Relaxed structures: I4/mcm Ba3SiO5(112) on R-3 ZnTiO3(10-14)

1 cell of Ba3SiO5(112) on 2 of ZnTiO3(10-14), with [11-1] along [20-2-1]; the film is strained by −1.1% and −2.1% in the plane and +1.2% along its normal. The learned potential PET-MAD placed the film on the substrate, for up to three pairs of terminations. DFT then relaxed up to 6 Å on each side of the interface, with the rest of the substrate held and the rest of the film rigid, and the same atoms of each slab alone.

The interface (30 Ba, 134 O, 10 Si, 28 Ti and 28 Zn atoms), relaxed in r2SCAN+rVV10:
230
Lattice="0 7.4494 0 -10.1388 0 0 0 0 53.76" pbc="T T F"
O -6.648 0.071 7.427
O -1.579 0.071 7.427
O -9.39 1.161 8.112
O -4.321 1.161 8.112
O -5.779 4.83 8.113
O -0.71 4.83 8.113
Ti -5.316 6.61 8.381
Ti -0.246 6.61 8.381
Zn -5.195 2.859 8.581
Zn -0.125 2.859 8.581
Ti -7.755 0.662 8.724
Ti -2.686 0.662 8.724
O -8.563 6.26 8.93
O -3.494 6.26 8.93
Zn -7.548 4.574 8.969
Zn -2.478 4.574 8.969
O -7.04 2.454 9.119
O -1.971 2.454 9.119
O -6.146 7.142 9.919
O -1.076 7.142 9.919
O -9.173 3.591 10.084
O -4.103 3.591 10.084
O -8.354 0.894 10.788
O -3.285 0.894 10.788
O -6.785 4.522 10.898
O -1.715 4.522 10.898
Ti -7.644 2.582 11.09
Ti -2.575 2.582 11.09
Zn -7.632 6.346 11.208
Zn -2.563 6.346 11.208
Zn -5.109 0.449 11.473
Zn -0.04 0.449 11.473
Ti -5.089 4.131 11.587
Ti -0.02 4.131 11.587
O -5.95 2.239 11.807
O -0.88 2.239 11.807
O -9.443 5.835 11.881
O -4.373 5.835 11.881
O -8.608 3.185 12.598
O -3.538 3.185 12.598
O -6.622 6.996 12.798
O -1.552 6.996 12.798
O -9.286 0.5 13.548
O -4.217 0.5 13.548
O -5.77 4.363 13.514
O -0.7 4.363 13.514
Ti -5.069 6.076 13.825
Ti 0 6.076 13.825
Zn -5.069 2.292 13.899
Zn 0 2.292 13.899
Zn -7.604 3.907 14.215
Zn -2.535 3.907 14.215
Ti -7.604 0.123 14.289
Ti -2.535 0.123 14.289
O -6.904 1.836 14.6
O -1.835 1.836 14.6
O -8.457 5.699 14.566
O -3.387 5.699 14.566
O -6.052 6.652 15.316
O -0.982 6.652 15.316
O -9.157 2.996 15.513
O -4.087 2.996 15.513
O -8.304 0.363 16.23
O -3.235 0.363 16.23
O -6.752 3.949 16.263
O -1.682 3.949 16.263
Ti -7.604 2.076 16.54
Ti -2.535 2.076 16.54
Zn -7.604 5.742 16.615
Zn -2.535 5.742 16.615
Zn -5.069 7.356 16.93
Zn 0 7.356 16.93
Ti -5.069 3.573 17.005
Ti 0 3.573 17.005
O -5.922 1.7 17.282
O -0.852 1.7 17.282
O -9.439 5.286 17.315
O -4.369 5.286 17.315
O -8.586 2.653 18.032
O -3.517 2.653 18.032
O -6.622 6.446 18.229
O -1.552 6.446 18.229
O -5.77 3.813 18.945
O -0.7 3.813 18.945
O -9.286 7.399 18.979
O -4.217 7.399 18.979
Zn -5.069 1.742 19.33
Zn 0 1.742 19.33
Ti -5.069 5.526 19.256
Ti 0 5.526 19.256
Zn -7.604 3.357 19.645
Zn -2.535 3.357 19.645
Ti -7.604 7.023 19.72
Ti -2.535 7.023 19.72
O -6.904 1.286 20.031
O -1.835 1.286 20.031
O -8.457 5.15 19.997
O -3.387 5.15 19.997
O -6.066 6.076 20.738
O -0.987 6.11 20.71
O -9.117 2.463 20.957
O -4.069 2.466 20.98
O -1.667 3.421 21.719
O -3.25 7.25 21.677
O -8.301 7.28 21.668
O -6.683 3.395 21.754
Ti -7.583 1.521 21.962
Ti -2.509 1.506 21.958
Zn -7.541 5.201 22.03
Zn -2.475 5.229 22.143
Zn -5.064 6.731 22.306
Zn -10.13 6.781 22.305
Ti -10.112 3.127 22.445
Ti -5.018 3.054 22.507
O -5.886 1.101 22.676
O -0.815 1.175 22.662
O -9.315 4.749 22.708
O -4.246 4.741 22.928
O -3.519 1.97 23.481
O -8.547 2.099 23.499
O -6.476 5.918 23.6
O -1.373 5.967 23.56
O -5.67 3.133 24.436
O -0.619 3.341 24.378
Zn -10.08 1.143 24.524
O -9.196 6.874 24.545
Zn -5.168 1.036 24.617
Ti -0.136 5.224 24.713
Zn -7.544 3.205 24.766
Zn -2.428 2.787 24.872
Ti -4.78 4.916 24.964
Ti -7.419 6.347 25.105
O -3.996 6.861 25.197
O -6.801 0.527 25.545
O -8.553 4.608 25.511
O -1.567 1.109 25.599
O -3.442 4.121 25.764
O -6.123 5.322 26.132
Ti -2.345 7.017 26.141
O -1.074 5.687 26.225
Ba -0.72 3.168 27.593
O -2.742 0 27.861
Ba -5.464 7.252 27.928
Ba -7.602 4.294 28.612
O -9.164 1.906 28.818
O -6.552 1.864 28.999
O -7.818 6.954 29.002
O -2.678 2.452 29.088
Si -2.716 0.882 29.391
Si -7.92 1.083 29.433
O -5.339 5.007 29.381
O -0.328 4.545 29.453
Ba -2.858 5.045 29.878
O -4.073 0.38 30.12
O -1.485 0.312 30.233
O -7.989 1.069 31.079
Ba -9.705 6.33 31.152
Ba -0.172 2.646 31.323
Ba -5.388 2.676 31.275
Ba -6.091 6.413 31.375
O -7.839 4.156 31.559
O -4.113 5.061 32.495
O -1.498 5.056 32.501
Ba -2.773 0.125 32.691
O -2.818 2.748 32.779
O -5.337 0.632 33.201
Si -7.872 4.327 33.195
Si -2.803 4.336 33.164
O -0.268 0.574 33.255
O -7.888 5.926 33.502
Ba -7.88 1.067 33.705
O -9.179 3.618 33.879
O -6.561 3.611 33.866
O -2.805 4.482 34.807
Ba -4.644 2.279 35.102
Ba -0.97 2.292 35.102
Ba -5.345 6.009 35.101
Ba -0.264 6.013 35.103
O -2.808 0.086 35.399
O -9.191 0.959 36.341
O -6.571 0.951 36.328
Ba -7.873 3.501 36.499
O -7.861 6.092 36.702
Si -7.878 0.245 37.008
Si -2.804 0.258 37.032
O -5.343 3.974 37.023
O -0.272 3.977 37.021
O -2.818 1.861 37.336
Ba -2.811 4.451 37.539
O -4.11 7.002 37.713
O -1.492 6.995 37.7
O -7.874 0.416 38.641
Ba -5.333 1.947 38.937
Ba -0.276 1.943 38.935
Ba -9.714 5.663 38.936
Ba -6.04 5.676 38.935
O -7.877 3.47 39.233
O -4.121 4.342 40.174
O -1.502 4.335 40.162
Ba -2.803 6.885 40.333
O -2.792 2.027 40.536
Si -2.808 3.629 40.842
Si -7.873 3.642 40.865
O -5.341 7.361 40.855
O -0.273 7.358 40.856
O -7.858 5.251 41.144
Ba -7.885 0.416 41.312
O -6.572 2.939 41.566
O -9.187 2.952 41.559
O -2.824 3.796 42.487
Ba -4.63 1.583 42.697
Ba -0.268 5.342 42.682
Ba -5.396 5.32 42.758
Ba -0.932 1.604 42.89
O -2.721 6.945 42.976
O -9.118 0.203 43.741
O -6.515 0.129 43.809
Ba -7.9 2.776 44.267
O -7.965 5.353 44.349
Si -7.857 6.971 44.522
Si -2.806 6.949 44.622
O -5.413 2.861 44.922
O -0.222 3.494 44.868
O -2.914 1.073 45.05
O -4.141 6.142 45.098
Ba -2.933 3.716 45.208
O -1.525 6.161 45.224
O -7.848 7.362 46.099
Ba -5.353 0.733 46.191
Ba -9.733 5.316 46.342

The strained slab of I4/mcm Ba3SiO5(112) alone (30 Ba, 50 O and 10 Si atoms), relaxed in r2SCAN+rVV10:
90
Lattice="0 7.4494 0 -10.1388 0 0 0 0 32" pbc="T T F"
Ba -0.977 2.646 6.681
Ba -5.312 7.264 6.846
O -2.81 0.589 6.932
O -9.158 1.809 7.796
Ba -7.757 4.247 7.819
O -6.54 1.835 7.929
O -7.755 6.9 7.973
O -5.27 5.124 8.08
O -0.33 4.463 8.158
Si -7.877 1.022 8.402
Si -2.812 0.987 8.511
O -2.709 2.606 8.667
Ba -2.78 5.185 8.785
O -4.161 0.387 9.215
O -1.56 0.315 9.306
O -7.96 1.026 10.046
Ba -9.741 6.358 10.134
Ba -5.296 2.633 10.268
Ba -0.267 2.621 10.337
Ba -6.058 6.379 10.326
O -7.86 4.169 10.531
O -4.105 4.994 11.441
O -1.493 4.991 11.45
Ba -2.794 0.077 11.722
O -2.808 2.688 11.883
Si -2.801 4.296 12.146
O -5.357 0.611 12.174
O -0.258 0.558 12.202
Si -7.877 4.341 12.175
O -7.891 5.941 12.48
Ba -7.883 1.082 12.684
O -6.564 3.626 12.845
O -9.182 3.633 12.858
O -2.808 4.497 13.786
Ba -4.647 2.294 14.081
Ba -0.974 2.307 14.08
Ba -5.349 6.023 14.08
Ba -0.267 6.027 14.082
O -2.811 0.101 14.378
O -9.194 0.973 15.319
O -6.574 0.966 15.307
Ba -7.876 3.516 15.478
O -7.865 6.107 15.681
Si -7.881 0.26 15.987
Si -2.807 0.273 16.01
O -5.346 3.989 16.001
O -0.275 3.992 16
O -2.822 1.876 16.314
Ba -2.814 4.466 16.518
O -4.113 7.017 16.692
O -1.495 7.01 16.679
O -7.877 0.431 17.619
Ba -5.337 1.962 17.916
Ba -0.279 1.958 17.914
Ba -9.717 5.678 17.915
Ba -6.043 5.691 17.914
O -7.88 3.485 18.212
O -1.505 4.35 19.14
O -4.125 4.357 19.153
Ba -2.807 6.9 19.312
O -2.795 2.042 19.515
Si -2.811 3.644 19.82
Si -7.876 3.657 19.844
O -5.345 7.376 19.834
O -0.277 7.373 19.835
O -7.861 5.266 20.122
Ba -7.888 0.43 20.291
O -9.19 2.966 20.537
O -6.575 2.954 20.544
O -2.827 3.81 21.466
Ba -4.634 1.598 21.675
Ba -5.399 5.335 21.736
Ba -0.272 5.357 21.661
Ba -0.935 1.619 21.868
O -2.725 6.96 21.955
O -9.121 0.218 22.72
O -6.519 0.143 22.787
Ba -7.904 2.791 23.246
O -7.968 5.368 23.328
Si -7.86 6.986 23.501
Si -2.809 6.964 23.601
O -0.226 3.509 23.847
O -5.417 2.876 23.901
O -2.917 1.088 24.028
O -4.144 6.157 24.077
Ba -2.936 3.731 24.186
O -1.528 6.176 24.203
O -7.851 7.377 25.077
Ba -5.357 0.748 25.17
Ba -9.736 5.331 25.321
